Relaxed structures from a DFT study of these cases:
- an inhibitor layer of ethanol (bound by EtOH + OH* → C2H5O* + H2O) on Cu2O(100) with 5.6 bridging OH per nm² (a model of copper's native oxide)
- a full inhibitor layer of ethanol (bound by EtOH + OH* → C2H5O* + H2O) on Cu2O(100) with 5.6 bridging OH per nm² (a model of copper's native oxide)

They can include metastable forms and reference structures, such as a clean host or a free molecule. Learned potentials proposed many of the starting structures, and made any amorphous part.

A slab (C14Cu64H44O40), relaxed in r2SCAN+rVV10 with the first 56 atoms held:
162
Lattice="11.9648 0 0 0 11.9648 0 0 0 27.5" pbc="T T F"
H 2.984 0.804 6.008
H 8.967 0.816 6.012
H 5.975 3.802 6.002
H 11.955 3.81 6.005
H 2.991 6.791 6.003
H 8.97 6.787 6
H 5.982 9.79 6.003
H 11.963 9.783 6.015
O 5.976 2.989 6.521
O 11.957 2.994 6.521
O 2.989 5.976 6.522
O 8.971 5.975 6.521
O 5.98 8.975 6.521
O 11.962 8.967 6.53
O 2.984 11.954 6.526
O 8.966 11.963 6.525
Cu 1.565 0.014 7.71
Cu 4.402 0.014 7.711
Cu 7.549 0.019 7.711
Cu 10.384 0.017 7.71
Cu 1.411 3.013 7.706
Cu 4.558 3.011 7.706
Cu 7.394 3.013 7.707
Cu 10.54 3.014 7.707
Cu 1.57 6.001 7.706
Cu 4.406 5.999 7.708
Cu 7.552 5.999 7.706
Cu 10.388 6.001 7.708
Cu 1.416 8.988 7.714
Cu 4.563 8.997 7.706
Cu 7.397 8.995 7.708
Cu 10.542 8.988 7.713
O 5.975 0.001 8.656
O 2.984 2.989 8.651
O 8.967 2.991 8.653
O 5.98 5.982 8.652
O 11.962 5.983 8.652
O 2.992 8.972 8.655
O 8.968 8.971 8.656
O 11.957 11.963 8.655
Cu 2.983 1.487 9.713
Cu 5.978 1.505 9.71
Cu 8.969 1.488 9.714
Cu 11.959 1.503 9.708
Cu 2.985 4.491 9.708
Cu 5.98 4.481 9.716
Cu 8.97 4.493 9.71
Cu 11.96 4.482 9.714
Cu 2.989 7.469 9.715
Cu 5.978 7.486 9.708
Cu 8.969 7.469 9.718
Cu 11.961 7.485 9.71
Cu 2.986 10.476 9.71
Cu 5.977 10.463 9.717
Cu 8.969 10.476 9.71
Cu 11.958 10.46 9.715
O 5.965 2.99 10.79
O 11.951 2.99 10.788
O 2.988 5.976 10.79
O 8.967 5.978 10.792
O 5.989 8.969 10.791
O 11.959 8.97 10.792
O 2.975 11.963 10.787
O 8.986 11.962 10.789
Cu 4.476 11.946 11.847
Cu 1.496 0.002 11.876
Cu 10.456 0 11.893
Cu 1.462 2.992 11.885
Cu 4.473 2.984 11.864
Cu 7.446 2.986 11.877
Cu 10.464 2.987 11.869
Cu 1.5 5.984 11.87
Cu 4.468 5.985 11.886
Cu 7.482 5.979 11.874
Cu 10.447 5.998 11.884
Cu 1.48 8.983 11.874
Cu 4.499 8.966 11.867
Cu 7.467 8.971 11.888
Cu 10.483 8.969 11.884
Cu 7.499 11.94 11.865
O 0 0.009 12.941
O 2.975 2.99 12.927
O 8.957 2.98 12.92
O 5.982 5.989 12.932
O 11.96 6.013 12.925
O 2.992 8.985 12.917
O 8.98 8.975 12.936
O 5.984 11.917 12.897
Cu 8.923 1.397 13.849
Cu 5.921 1.539 13.82
Cu 5.943 4.397 13.849
Cu 11.904 4.417 13.833
Cu 2.955 7.391 13.833
Cu 3.036 1.412 13.869
Cu 0.001 1.594 13.871
Cu 3.012 4.574 13.861
Cu 8.968 4.554 13.869
Cu 8.931 7.385 13.854
Cu 0.081 7.578 13.889
Cu 6.005 7.567 13.879
Cu 0.026 10.395 13.877
Cu 5.934 10.357 13.864
Cu 3.048 10.564 13.857
Cu 8.999 10.553 13.878
O 5.821 2.959 15.004
O 11.853 3.016 15.047
O 2.91 5.991 15.047
O 3.043 0.003 15.071
O 8.874 0.001 15.067
O 8.877 5.974 15.051
O 0.025 8.993 15.082
O 5.887 8.966 15.087
H 3.886 0.006 15.544
H 10.838 0.224 15.724
H 1.861 3.218 15.686
H 4.886 6.115 15.696
H 10.846 6.09 15.725
H 7.863 9.142 15.727
H 7.742 2.95 15.812
H 2.002 9.105 15.751
C 9.823 0.112 16.134
C 6.691 2.921 16.138
C 0.848 3.129 16.105
C 9.821 6.045 16.125
C 3.866 6.087 16.109
C 6.848 9.057 16.145
C 0.975 9.069 16.153
H 6.675 0.784 16.37
H 1.034 1.024 16.514
H 9.904 3.932 16.518
H 7.009 6.945 16.524
H 10.034 9.968 16.507
H 3.936 3.986 16.57
H 0.639 4.063 16.641
H 1.035 6.958 16.557
H 3.7 7.043 16.618
H 9.595 1.034 16.683
H 6.508 3.825 16.731
H 9.644 6.984 16.662
H 0.806 10.014 16.683
H 6.649 9.985 16.695
C 6.435 1.676 16.958
C 0.785 1.948 17.045
C 3.735 4.934 17.077
C 9.68 4.86 17.053
C 0.826 7.892 17.089
C 6.773 7.863 17.069
C 9.772 10.879 17.054
H 5.387 1.633 17.269
H 11.755 1.853 17.487
H 8.668 4.805 17.458
H 2.733 4.9 17.51
H 5.78 7.773 17.512
H 11.78 7.85 17.499
H 8.778 10.763 17.49
H 7.062 1.671 17.854
H 1.512 2.078 17.85
H 4.458 5.049 17.89
H 10.382 4.952 17.887
H 1.532 7.979 17.919
H 7.501 7.977 17.878
H 10.493 11.007 17.867
